Relaxed structures from a DFT study of P substituting for Ru at the coincidence interface of RuAl(110) with Ta-terminated WC-type TaN(0001)

They can include metastable forms and reference structures, such as a clean host or a free molecule. Learned potentials proposed many of the starting structures, and made any amorphous part.

A periodic cell (Al72N60PRu71Ta80), relaxed in r2SCAN with the first 64 atoms held:
284
Lattice="5.9655 8.4365 0 -11.931 8.4365 0 0.6049 -0.4314 24.0188" pbc="T T T"
Ru -0.198 3.877 0.05
Ru 2.674 3.873 0.046
Ru -9.371 7.977 0.029
Ru 2.785 8.096 0.05
Ru 5.657 8.091 0.046
Ru -6.388 12.195 0.029
Ru -3.021 3.96 0.136
Ru -6.536 7.944 0.085
Ru -0.039 8.178 0.136
Ru -3.553 12.163 0.085
Al -7.869 5.762 0.229
Al -4.887 9.981 0.229
Al 1.196 1.733 0.281
Al -4.742 5.963 0.293
Al 4.179 5.951 0.281
Al -1.648 6.105 0.28
Al -1.759 10.181 0.293
Al 1.334 10.323 0.28
Al -1.744 1.773 0.514
Al 1.239 5.992 0.514
Al -7.832 10.123 0.498
Al -4.849 14.341 0.498
N -7.121 5.087 20.329
N -4.138 9.305 20.329
N 0.288 2.91 20.411
N 2.993 4.179 20.408
N -2.124 4.574 20.388
N 0.577 5.854 20.417
N -4.454 6.329 20.361
N -9.497 6.762 20.38
N 3.271 7.128 20.411
N -1.829 7.568 20.38
N -6.803 8.029 20.374
N 5.976 8.397 20.408
N 0.858 8.792 20.388
N -9.223 9.69 20.395
N 3.56 10.072 20.417
N -1.472 10.547 20.361
N -6.514 10.981 20.38
N 1.154 11.786 20.38
N -3.82 12.247 20.374
N -6.24 13.908 20.395
Ta -5.48 4.962 21.841
Ta -7.744 6.663 21.811
Ta -5.074 7.925 21.828
Ta -2.498 9.18 21.841
Ta -4.761 10.881 21.811
Ta -2.091 12.143 21.828
Ta -0.699 1.495 21.908
Ta 2.005 2.802 21.868
Ta -3.192 3.158 21.86
Ta -0.463 4.375 21.855
Ta 2.284 5.713 21.908
Ta -2.798 6.119 21.855
Ta 4.987 7.02 21.868
Ta -0.21 7.376 21.86
Ta -10.173 8.265 21.854
Ta 2.52 8.593 21.855
Ta -7.499 9.578 21.879
Ta 0.185 10.337 21.855
Ta -7.19 12.484 21.854
Ta -4.517 13.796 21.879
Ru -2.602 7.623 24.012
Ru 0.381 11.841 24.012
Al -4.739 3.881 2.286
Al 1.217 3.878 2.337
Ru -6.283 5.932 2.285
Ru -3.247 5.98 2.319
Al -10.757 8.018 2.343
Al -4.783 8.024 2.269
Al -1.751 8.101 2.288
Ru -6.261 10.119 2.336
Ru -3.296 10.148 2.281
Ru -0.258 10.195 2.321
Al -7.779 12.237 2.32
Al -4.81 12.248 2.334
Al -1.791 12.243 2.263
Ru -3.277 14.344 2.338
Ru -0.248 1.737 2.407
Al -1.75 3.864 2.352
Ru -0.292 5.99 2.38
Ru 2.739 5.963 2.41
Al -7.813 8.034 2.368
Al 1.26 8.078 2.393
Al 4.196 8.096 2.367
Ru -9.308 10.158 2.389
Ru 2.692 10.198 2.387
Ru -6.323 14.381 2.392
Ru -3.279 3.85 4.448
Ru 2.69 3.843 4.446
Ru -0.345 3.854 4.396
Al -4.768 5.948 4.436
Ru -6.255 8.046 4.423
Ru -3.273 8.056 4.404
Al -4.761 10.151 4.449
Al -1.78 10.161 4.434
Ru -6.239 12.268 4.375
Ru -3.256 12.26 4.403
Ru -0.288 12.273 4.41
Al -1.79 1.722 4.516
Al 1.188 1.736 4.536
Al -7.748 5.943 4.454
Al -1.792 5.971 4.503
Al 1.199 5.955 4.509
Al 4.174 5.955 4.548
Ru 2.687 8.048 4.5
Ru -9.255 8.07 4.455
Ru -0.284 8.069 4.455
Ru 5.676 8.054 4.475
Al -7.749 10.16 4.469
Al 1.203 10.172 4.508
Al -4.759 14.383 4.472
Al 1.03 3.846 6.356
Al -7.609 12.28 6.393
Al -4.757 8.04 6.526
Al -1.792 8.05 6.543
Al -7.763 8.067 6.51
Ru -3.279 10.15 6.549
Al -4.751 12.268 6.462
Al -1.785 12.259 6.536
Ru -0.301 1.735 6.627
Al -4.769 3.825 6.554
Al -1.783 3.85 6.585
Ru -6.267 5.933 6.555
Ru -3.284 5.932 6.591
Ru -0.287 5.97 6.63
Al 4.162 8.046 6.577
Al -10.703 8.077 6.563
Al 1.21 8.057 6.615
Ru -6.255 10.162 6.582
Ru -0.298 10.153 6.588
Ru 2.696 10.175 6.632
Ru -6.24 14.383 6.609
Ru -3.266 14.381 6.57
Ru 2.672 5.811 6.726
Ru -9.232 10.316 6.672
P 2.578 3.852 8.219
Al -4.821 5.902 8.647
Ru -6.291 8.013 8.62
Al -1.869 10.157 8.639
Ru -6.242 12.27 8.61
Ru -3.364 12.263 8.633
Al 1.23 1.666 8.697
Ru -3.257 3.835 8.737
Ru -0.108 3.873 8.699
Al -7.766 5.9 8.674
Al -1.769 5.919 8.747
Al 4.274 6.034 8.705
Ru -3.27 7.999 8.674
Ru -9.187 8.074 8.666
Ru -0.335 8.093 8.74
Ru 2.725 8.084 8.749
Ru 5.682 8.095 8.669
Al -7.68 10.113 8.71
Al -4.772 10.105 8.677
Al 1.2 10.15 8.745
Ru -0.295 12.223 8.682
Al -4.738 14.426 8.695
Al -1.742 1.783 8.763
Al 1.171 6.101 8.798
Al -4.83 8.011 10.518
Al -1.878 12.242 10.512
Al -7.834 12.323 10.46
Al -10.72 8.057 10.557
Al -1.727 3.864 10.727
Al -7.679 8.019 10.743
Al -4.778 12.28 10.746
Al -4.863 3.649 10.783
Al 1.391 4.009 10.782
Al -1.887 7.866 10.791
Al 1.181 8.134 10.752
Al 4.364 8.249 10.785
Ru -0.005 1.883 10.915
Ru -3.54 5.837 10.928
Ru -0.593 10.08 10.934
Ru -6.373 5.84 10.989
Ru -0.186 5.934 11.027
Ru 2.932 6.158 10.975
Ru -3.414 10.083 10.991
Ru -6.295 10.22 10.958
Ru 2.787 10.17 11.044
Ru -6.207 14.384 10.962
Ru -3.287 14.419 10.982
Ru -9.124 10.104 11.057
Ta -7.271 12.467 13.131
Ta -0.79 1.472 13.223
Ta 1.92 2.694 13.222
Ta -3.085 3.266 13.208
Ta -0.406 4.43 13.207
Ta -5.354 4.967 13.222
Ta 2.184 5.694 13.235
Ta -2.681 6.227 13.208
Ta -7.79 6.587 13.186
Ta 4.913 6.91 13.209
Ta -0.104 7.481 13.215
Ta -5.113 7.896 13.15
Ta -10.251 8.252 13.17
Ta 2.574 8.657 13.213
Ta -2.373 9.191 13.221
Ta -7.54 9.551 13.185
Ta 0.304 10.44 13.207
Ta -4.81 10.807 13.179
Ta -2.125 12.114 13.151
Ta -4.568 13.782 13.177
N -7.107 5.078 14.649
N -6.835 8.009 14.646
N -4.127 9.299 14.645
N -6.552 10.94 14.636
N -3.852 12.232 14.635
N -6.275 13.882 14.645
N -3.568 15.156 14.644
N 0.262 2.885 14.687
N -4.732 3.39 14.71
N 2.968 4.167 14.658
N -2.066 4.629 14.693
N 0.555 5.871 14.692
N -4.414 6.341 14.654
N 3.248 7.101 14.686
N -1.751 7.61 14.71
N 5.949 8.391 14.662
N 0.917 8.848 14.695
N -9.256 9.667 14.656
N 3.543 10.089 14.687
N -1.43 10.558 14.654
Ta -0.706 1.502 16.104
Ta 1.982 2.776 16.094
Ta -3.07 3.217 16.102
Ta -0.399 4.462 16.104
Ta -5.442 4.925 16.087
Ta 2.278 5.72 16.106
Ta -2.761 6.183 16.094
Ta -7.836 6.607 16.067
Ta 4.964 6.993 16.089
Ta -0.088 7.435 16.104
Ta -5.143 7.881 16.056
Ta -10.243 8.264 16.071
Ta 2.585 8.68 16.104
Ta -2.46 9.145 16.086
Ta -7.547 9.545 16.073
Ta 0.222 10.401 16.094
Ta -4.853 10.827 16.063
Ta -2.161 12.099 16.055
Ta -7.259 12.482 16.061
Ta -4.565 13.762 16.069
N 0.294 2.911 17.545
N 2.987 4.185 17.536
N -2.084 4.614 17.539
N -7.141 5.061 17.505
N 0.597 5.868 17.546
N -4.456 6.329 17.515
N 3.278 7.129 17.544
N -1.779 7.58 17.532
N -6.838 8.017 17.507
N 5.968 8.403 17.537
N 0.899 8.832 17.539
N -4.158 9.28 17.503
N -9.236 9.676 17.525
N 3.58 10.086 17.546
N -1.474 10.548 17.515
N -6.551 10.956 17.511
N 1.204 11.798 17.532
N -3.855 12.235 17.506
N -6.254 13.894 17.522
N -3.569 15.173 17.513
Ta -7.831 6.616 18.941
Ta -5.144 7.881 18.943
Ta -4.848 10.834 18.939
Ta -2.162 12.099 18.942
Ta -0.701 1.506 18.998
Ta 1.992 2.782 18.978
Ta -3.088 3.195 18.978
Ta -0.405 4.46 18.984
Ta -5.451 4.919 18.954
Ta 2.282 5.724 18.998
Ta -2.78 6.163 18.967
Ta 4.975 6.999 18.977
Ta -0.106 7.413 18.979
Ta -10.228 8.283 18.966
Ta 2.578 8.678 18.984
Ta -2.468 9.137 18.954
Ta -7.534 9.562 18.969
Ta 0.203 10.381 18.967
Ta -7.245 12.501 18.964
Ta -4.552 13.78 18.968

A periodic cell (Al72N60PRu71Ta80), relaxed in r2SCAN with the first 64 atoms held:
284
Lattice="5.9655 8.4365 0 -11.931 8.4365 0 0.6049 -0.4314 24.0188" pbc="T T T"
Ru -0.198 3.877 0.05
Ru 2.674 3.873 0.046
Ru -9.371 7.977 0.029
Ru 2.785 8.096 0.05
Ru 5.657 8.091 0.046
Ru -6.388 12.195 0.029
Ru -3.021 3.96 0.136
Ru -6.536 7.944 0.085
Ru -0.039 8.178 0.136
Ru -3.553 12.163 0.085
Al -7.869 5.762 0.229
Al -4.887 9.981 0.229
Al 1.196 1.733 0.281
Al -4.742 5.963 0.293
Al 4.179 5.951 0.281
Al -1.648 6.105 0.28
Al -1.759 10.181 0.293
Al 1.334 10.323 0.28
Al -1.744 1.773 0.514
Al 1.239 5.992 0.514
Al -7.832 10.123 0.498
Al -4.849 14.341 0.498
N -7.121 5.087 20.329
N -4.138 9.305 20.329
N 0.288 2.91 20.411
N 2.993 4.179 20.408
N -2.124 4.574 20.388
N 0.577 5.854 20.417
N -4.454 6.329 20.361
N -9.497 6.762 20.38
N 3.271 7.128 20.411
N -1.829 7.568 20.38
N -6.803 8.029 20.374
N 5.976 8.397 20.408
N 0.858 8.792 20.388
N -9.223 9.69 20.395
N 3.56 10.072 20.417
N -1.472 10.547 20.361
N -6.514 10.981 20.38
N 1.154 11.786 20.38
N -3.82 12.247 20.374
N -6.24 13.908 20.395
Ta -5.48 4.962 21.841
Ta -7.744 6.663 21.811
Ta -5.074 7.925 21.828
Ta -2.498 9.18 21.841
Ta -4.761 10.881 21.811
Ta -2.091 12.143 21.828
Ta -0.699 1.495 21.908
Ta 2.005 2.802 21.868
Ta -3.192 3.158 21.86
Ta -0.463 4.375 21.855
Ta 2.284 5.713 21.908
Ta -2.798 6.119 21.855
Ta 4.987 7.02 21.868
Ta -0.21 7.376 21.86
Ta -10.173 8.265 21.854
Ta 2.52 8.593 21.855
Ta -7.499 9.578 21.879
Ta 0.185 10.337 21.855
Ta -7.19 12.484 21.854
Ta -4.517 13.796 21.879
Ru -2.602 7.623 24.012
Ru 0.381 11.841 24.012
Al -4.734 3.881 2.289
Ru -6.277 5.932 2.282
Ru -3.236 5.972 2.318
Al -10.751 8.017 2.338
Al -4.772 8.022 2.27
Al -1.75 8.099 2.287
Ru -6.259 10.117 2.331
Ru -3.294 10.151 2.279
Ru -0.252 10.191 2.316
Al -7.766 12.235 2.339
Al -1.787 12.241 2.271
Ru -3.276 14.335 2.334
Ru -0.242 1.735 2.407
Al -1.713 3.86 2.391
Al 1.217 3.877 2.361
Ru -0.283 5.987 2.385
Ru 2.744 5.955 2.41
Al -7.811 8.03 2.364
Al 1.272 8.079 2.39
Al 4.198 8.095 2.361
Ru -9.303 10.163 2.388
Ru 2.699 10.205 2.386
Al -4.831 12.25 2.366
Ru -6.322 14.381 2.391
Al -7.744 5.931 4.448
Al -4.754 5.943 4.432
Ru -9.252 8.046 4.439
Ru -6.244 8.034 4.413
Ru -3.257 8.05 4.407
Al -4.759 10.148 4.434
Al -1.763 10.162 4.415
Ru -6.271 12.266 4.447
Ru -3.261 12.252 4.412
Ru -0.275 12.274 4.413
Al -1.763 1.74 4.513
Al 1.189 1.735 4.522
Ru -3.257 3.848 4.454
Ru 2.703 3.84 4.469
Ru -0.277 3.858 4.484
Al -1.773 5.958 4.501
Al 1.219 5.96 4.512
Al 4.182 5.953 4.543
Ru -0.273 8.066 4.45
Ru 2.704 8.074 4.486
Ru 5.683 8.052 4.467
Al -7.741 10.148 4.453
Al 1.211 10.177 4.501
Al -4.755 14.365 4.461
Ru -6.25 5.926 6.548
Al -7.746 8.049 6.492
Al -4.754 8.036 6.521
Al -1.766 8.035 6.545
Ru -3.249 10.142 6.517
Ru -6.24 10.159 6.55
Al -4.755 12.257 6.504
Al -1.771 12.26 6.526
Ru -0.28 1.745 6.619
Al -4.75 3.821 6.552
Al -1.769 3.845 6.61
Al 1.219 3.857 6.585
Ru -3.268 5.93 6.588
Ru -0.272 5.953 6.622
Ru 2.698 5.952 6.628
Al -10.704 8.065 6.56
Al 1.21 8.062 6.611
Al 4.198 8.064 6.576
Ru -9.227 10.193 6.557
Ru -0.286 10.15 6.583
Ru 2.711 10.169 6.623
Al -7.72 12.288 6.589
Ru -6.214 14.377 6.587
Ru -3.262 14.369 6.566
Al -4.817 5.892 8.637
Al 4.268 6.015 8.619
Ru -6.302 8.045 8.644
Al -4.717 10.094 8.559
Al -1.848 10.131 8.627
Al -7.752 10.155 8.553
Ru -3.326 12.248 8.631
Al 1.302 1.755 8.653
Ru -3.277 3.809 8.749
Ru -0.221 3.857 8.734
Al -7.747 5.898 8.665
Al -1.768 5.899 8.74
Ru -3.262 7.991 8.662
Ru -0.31 8.05 8.75
Ru -9.167 8.06 8.654
Ru 2.733 8.09 8.743
Ru 5.71 8.097 8.68
Al 1.195 10.128 8.743
Ru -0.285 12.211 8.669
Al -4.73 14.404 8.684
Al -1.73 1.767 8.758
Ru 2.783 3.881 8.8
Al 1.232 5.992 8.756
Ru -6.219 12.209 8.806
Al -4.786 7.892 10.502
Al -10.67 8.084 10.546
Al -1.827 12.24 10.511
P -7.695 12.525 10.531
Al -1.722 3.83 10.742
Al 1.209 8.098 10.746
Al -4.884 3.627 10.786
Al 1.299 4.014 10.81
Al -1.901 7.842 10.788
Al -7.76 8.027 10.77
Al 4.35 8.2 10.771
Al -4.579 12.343 10.796
Ru 0.058 1.835 10.925
Ru -3.515 5.782 10.931
Ru 2.973 6.052 10.915
Ru -0.64 10.051 10.934
Al -6.23 10.246 10.854
Ru -6.367 5.866 10.976
Ru -0.216 5.952 11.043
Ru -3.539 10.048 10.983
Ru 2.795 10.155 11.039
Ru -8.942 10.301 11.003
Ru -6.159 14.361 10.968
Ru -3.262 14.446 10.979
Ta -7.316 12.447 13.038
Ta -2.154 12.124 13.138
Ta -0.802 1.464 13.204
Ta 1.907 2.71 13.224
Ta -3.095 3.265 13.206
Ta -0.419 4.428 13.214
Ta -5.358 4.964 13.214
Ta 2.156 5.701 13.213
Ta -2.684 6.224 13.21
Ta -7.775 6.589 13.186
Ta 4.903 6.918 13.218
Ta -0.116 7.495 13.21
Ta -5.121 7.899 13.154
Ta -10.234 8.265 13.155
Ta 2.57 8.646 13.205
Ta -2.395 9.188 13.214
Ta -7.553 9.564 13.228
Ta 0.284 10.439 13.202
Ta -4.847 10.818 13.227
Ta -4.576 13.779 13.187
N 2.95 4.17 14.629
N -7.114 5.075 14.646
N -6.839 8.012 14.648
N 5.941 8.388 14.647
N -1.445 10.558 14.647
N -6.572 10.954 14.643
N -3.866 12.23 14.641
N -6.286 13.889 14.641
N -3.57 15.157 14.635
N 0.259 2.883 14.685
N -4.742 3.388 14.704
N -2.076 4.628 14.694
N 0.547 5.874 14.689
N -4.422 6.345 14.651
N 3.238 7.102 14.675
N -1.76 7.616 14.707
N 0.909 8.85 14.69
N -4.141 9.297 14.652
N -9.254 9.664 14.656
N 3.536 10.088 14.679
Ta -0.711 1.502 16.098
Ta 1.975 2.775 16.09
Ta -3.076 3.216 16.099
Ta -0.406 4.463 16.103
Ta -5.449 4.925 16.083
Ta 2.27 5.722 16.095
Ta -2.768 6.185 16.093
Ta -7.842 6.607 16.066
Ta 4.957 6.994 16.085
Ta -0.094 7.437 16.102
Ta -5.15 7.881 16.06
Ta -10.248 8.264 16.064
Ta 2.578 8.682 16.099
Ta -2.468 9.148 16.084
Ta -7.552 9.547 16.082
Ta 0.215 10.402 16.09
Ta -4.863 10.829 16.074
Ta -2.166 12.099 16.052
Ta -7.268 12.489 16.054
Ta -4.572 13.765 16.07
N 0.29 2.911 17.542
N 2.983 4.187 17.528
N -2.088 4.613 17.537
N -7.145 5.06 17.503
N 0.593 5.869 17.542
N -4.46 6.329 17.514
N 3.273 7.13 17.54
N -1.784 7.581 17.53
N -6.843 8.017 17.51
N 5.964 8.404 17.532
N 0.895 8.832 17.536
N -4.162 9.28 17.506
N -9.242 9.677 17.525
N 3.576 10.086 17.541
N -1.479 10.549 17.512
N -6.558 10.961 17.512
N 1.2 11.797 17.529
N -3.86 12.237 17.508
N -6.26 13.895 17.517
N -3.574 15.174 17.511
Ta -7.833 6.616 18.941
Ta -5.146 7.881 18.944
Ta -4.851 10.835 18.942
Ta -2.164 12.1 18.942
Ta -0.703 1.506 18.996
Ta 1.99 2.782 18.976
Ta -3.09 3.195 18.977
Ta -0.407 4.46 18.983
Ta -5.453 4.919 18.953
Ta 2.28 5.724 18.995
Ta -2.782 6.163 18.966
Ta 4.972 7 18.975
Ta -0.108 7.413 18.977
Ta -10.231 8.283 18.965
Ta 2.575 8.678 18.982
Ta -2.47 9.138 18.953
Ta -7.537 9.563 18.971
Ta 0.201 10.381 18.965
Ta -7.249 12.503 18.962
Ta -4.554 13.78 18.968

A periodic cell (Al72N60PRu71Ta80), relaxed in r2SCAN with the first 64 atoms held:
284
Lattice="5.9655 8.4365 0 -11.931 8.4365 0 0.6049 -0.4314 24.0188" pbc="T T T"
Ru -0.198 3.877 0.05
Ru 2.674 3.873 0.046
Ru -9.371 7.977 0.029
Ru 2.785 8.096 0.05
Ru 5.657 8.091 0.046
Ru -6.388 12.195 0.029
Ru -3.021 3.96 0.136
Ru -6.536 7.944 0.085
Ru -0.039 8.178 0.136
Ru -3.553 12.163 0.085
Al -7.869 5.762 0.229
Al -4.887 9.981 0.229
Al 1.196 1.733 0.281
Al -4.742 5.963 0.293
Al 4.179 5.951 0.281
Al -1.648 6.105 0.28
Al -1.759 10.181 0.293
Al 1.334 10.323 0.28
Al -1.744 1.773 0.514
Al 1.239 5.992 0.514
Al -7.832 10.123 0.498
Al -4.849 14.341 0.498
N -7.121 5.087 20.329
N -4.138 9.305 20.329
N 0.288 2.91 20.411
N 2.993 4.179 20.408
N -2.124 4.574 20.388
N 0.577 5.854 20.417
N -4.454 6.329 20.361
N -9.497 6.762 20.38
N 3.271 7.128 20.411
N -1.829 7.568 20.38
N -6.803 8.029 20.374
N 5.976 8.397 20.408
N 0.858 8.792 20.388
N -9.223 9.69 20.395
N 3.56 10.072 20.417
N -1.472 10.547 20.361
N -6.514 10.981 20.38
N 1.154 11.786 20.38
N -3.82 12.247 20.374
N -6.24 13.908 20.395
Ta -5.48 4.962 21.841
Ta -7.744 6.663 21.811
Ta -5.074 7.925 21.828
Ta -2.498 9.18 21.841
Ta -4.761 10.881 21.811
Ta -2.091 12.143 21.828
Ta -0.699 1.495 21.908
Ta 2.005 2.802 21.868
Ta -3.192 3.158 21.86
Ta -0.463 4.375 21.855
Ta 2.284 5.713 21.908
Ta -2.798 6.119 21.855
Ta 4.987 7.02 21.868
Ta -0.21 7.376 21.86
Ta -10.173 8.265 21.854
Ta 2.52 8.593 21.855
Ta -7.499 9.578 21.879
Ta 0.185 10.337 21.855
Ta -7.19 12.484 21.854
Ta -4.517 13.796 21.879
Ru -2.602 7.623 24.012
Ru 0.381 11.841 24.012
Al -4.735 3.892 2.286
Ru -6.281 5.943 2.281
Ru -3.24 5.984 2.317
Al -10.755 8.028 2.33
Al -4.773 8.032 2.265
Al -1.753 8.11 2.286
Ru -6.263 10.128 2.333
Ru -3.297 10.161 2.28
Ru -0.256 10.204 2.315
Al -7.772 12.245 2.33
Al -1.793 12.251 2.265
Ru -3.279 14.346 2.334
Ru -0.243 1.751 2.409
Al -1.716 3.874 2.387
Al 1.214 3.89 2.355
Ru -0.285 6.001 2.384
Ru 2.743 5.971 2.409
Al -7.818 8.041 2.358
Al 1.271 8.091 2.385
Al 4.194 8.109 2.357
Ru -9.307 10.175 2.388
Ru 2.697 10.22 2.384
Al -4.833 12.259 2.36
Ru -6.325 14.394 2.39
Ru -3.262 3.874 4.448
Al -7.748 5.951 4.445
Al -4.759 5.966 4.432
Ru -9.264 8.063 4.432
Ru -6.253 8.056 4.401
Ru -3.268 8.077 4.404
Ru -0.275 8.09 4.443
Al -4.768 10.171 4.441
Al -1.774 10.182 4.424
Ru -6.28 12.284 4.43
Ru -3.268 12.273 4.407
Ru -0.285 12.295 4.403
Al -1.769 1.769 4.513
Al 1.196 1.762 4.535
Ru -0.28 3.883 4.477
Ru 2.697 3.864 4.459
Al -1.782 5.985 4.501
Al 1.221 5.987 4.503
Al 4.175 5.982 4.538
Ru 2.701 8.106 4.484
Ru 5.679 8.083 4.459
Al -7.755 10.168 4.456
Al 1.206 10.205 4.497
Al -4.768 14.385 4.458
Al -4.766 3.865 6.529
Ru -6.26 5.957 6.548
Al -7.752 8.072 6.48
Al -4.778 8.072 6.505
Al -1.755 8.076 6.527
Ru -3.275 10.179 6.534
Al -4.771 12.289 6.481
Al -1.779 12.289 6.516
Ru -0.289 1.778 6.619
Al -1.771 3.887 6.596
Al 1.202 3.881 6.573
Ru -3.277 5.976 6.602
Ru -0.267 5.99 6.606
Ru 2.691 5.999 6.622
Al -10.721 8.099 6.555
Al 1.202 8.105 6.608
Al 4.187 8.104 6.57
Ru -9.218 10.205 6.581
Ru -6.264 10.18 6.553
Ru -0.291 10.191 6.578
Ru 2.702 10.21 6.622
Al -7.736 12.317 6.551
Ru -6.232 14.425 6.58
Ru -3.275 14.4 6.556
Ru -9.183 8.092 8.628
Ru -6.314 8.055 8.616
Ru -3.263 8.071 8.622
Al -4.781 10.187 8.636
Al -1.839 10.188 8.625
Ru -6.201 12.312 8.632
Ru -3.328 12.303 8.607
Al 1.268 1.786 8.668
Ru -3.304 3.858 8.72
Ru -0.264 3.902 8.735
Ru 2.703 3.909 8.666
Al -7.769 5.934 8.654
Al -4.808 5.966 8.654
Al -1.751 5.952 8.704
Al 4.255 6.005 8.664
Ru -0.32 8.084 8.749
Ru 2.732 8.125 8.73
Ru 5.68 8.13 8.675
Al -7.722 10.233 8.681
Al 1.182 10.159 8.74
Ru -0.274 12.274 8.666
Al -4.741 14.458 8.685
Al -1.747 1.815 8.768
Al 1.232 6.028 8.755
Al -10.687 8.143 10.53
Al -4.859 8.238 10.457
Al -1.869 12.245 10.501
Al -7.703 12.361 10.528
Al -7.74 8.087 10.744
Al -4.741 12.309 10.735
Al -4.898 3.652 10.779
Al -1.784 3.976 10.757
Al 1.363 4.019 10.774
Al -1.897 7.853 10.774
Al 1.242 8.143 10.754
Al 4.319 8.267 10.786
Ru -0.042 1.906 10.924
Ru 2.963 6.118 10.921
Ru -0.577 10.082 10.909
Ru -6.397 5.841 10.956
Ru -0.122 5.99 11.037
Ru -3.368 10.12 10.967
Ru -9.135 10.228 10.99
Ru -6.273 10.254 10.985
Ru 2.765 10.257 11.034
Ru -6.139 14.446 10.99
Ru -3.273 14.457 10.974
P -4.157 6.185 11.378
Ta -5.124 7.882 13.132
Ta -2.141 12.115 13.145
Ta -0.789 1.456 13.217
Ta 1.916 2.69 13.211
Ta -3.072 3.209 13.245
Ta -0.428 4.406 13.201
Ta 2.169 5.685 13.202
Ta -2.691 6.158 13.232
Ta -7.806 6.595 13.198
Ta 4.905 6.906 13.207
Ta -0.115 7.471 13.2
Ta -10.247 8.25 13.153
Ta 2.568 8.622 13.209
Ta -2.384 9.179 13.208
Ta -7.547 9.561 13.182
Ta 0.297 10.417 13.197
Ta -4.802 10.817 13.173
Ta -7.265 12.472 13.151
Ta -4.559 13.775 13.181
Ta -5.39 4.937 13.277
N 2.961 4.165 14.649
N -6.844 8.005 14.64
N -4.132 9.284 14.636
N -1.439 10.544 14.64
N -6.551 10.935 14.634
N -3.856 12.226 14.64
N -3.568 15.154 14.643
N 0.26 2.873 14.685
N -4.74 3.365 14.721
N -2.068 4.607 14.703
N -7.122 5.069 14.662
N 0.553 5.86 14.676
N -4.431 6.323 14.67
N 3.243 7.095 14.68
N -1.766 7.581 14.692
N 5.949 8.378 14.659
N 0.912 8.829 14.69
N -9.254 9.666 14.651
N 3.542 10.074 14.694
N -6.273 13.883 14.651
Ta -0.706 1.495 16.104
Ta 1.98 2.771 16.088
Ta -3.075 3.204 16.114
Ta -0.4 4.454 16.103
Ta -5.447 4.912 16.102
Ta 2.274 5.714 16.096
Ta -2.765 6.171 16.097
Ta -7.839 6.602 16.07
Ta 4.962 6.987 16.089
Ta -0.094 7.421 16.097
Ta -5.147 7.873 16.057
Ta -10.244 8.261 16.067
Ta 2.58 8.67 16.102
Ta -2.465 9.13 16.076
Ta -7.549 9.542 16.07
Ta 0.215 10.387 16.093
Ta -4.856 10.819 16.06
Ta -2.165 12.089 16.055
Ta -7.262 12.479 16.062
Ta -4.566 13.759 16.071
N 0.294 2.906 17.544
N 2.985 4.182 17.533
N -2.085 4.607 17.542
N -7.145 5.054 17.509
N 0.595 5.862 17.542
N -4.459 6.324 17.519
N 3.275 7.123 17.542
N -1.783 7.571 17.529
N -6.838 8.014 17.507
N 5.968 8.399 17.536
N 0.895 8.822 17.537
N -4.16 9.274 17.5
N -9.237 9.673 17.523
N 3.579 10.078 17.548
N -1.479 10.538 17.511
N -6.553 10.953 17.509
N 1.199 11.786 17.538
N -3.858 12.23 17.505
N -6.255 13.891 17.522
N -3.571 15.17 17.513
Ta -7.832 6.614 18.942
Ta -5.146 7.879 18.943
Ta -4.849 10.831 18.938
Ta -2.164 12.095 18.942
Ta -0.701 1.503 18.998
Ta 1.992 2.78 18.977
Ta -3.089 3.19 18.981
Ta -0.406 4.457 18.984
Ta -5.453 4.915 18.958
Ta 2.281 5.721 18.995
Ta -2.781 6.159 18.968
Ta 4.974 6.997 18.977
Ta -0.107 7.409 18.976
Ta -10.229 8.281 18.965
Ta 2.576 8.674 18.983
Ta -2.47 9.133 18.951
Ta -7.535 9.56 18.968
Ta 0.201 10.376 18.966
Ta -7.246 12.499 18.964
Ta -4.552 13.777 18.968
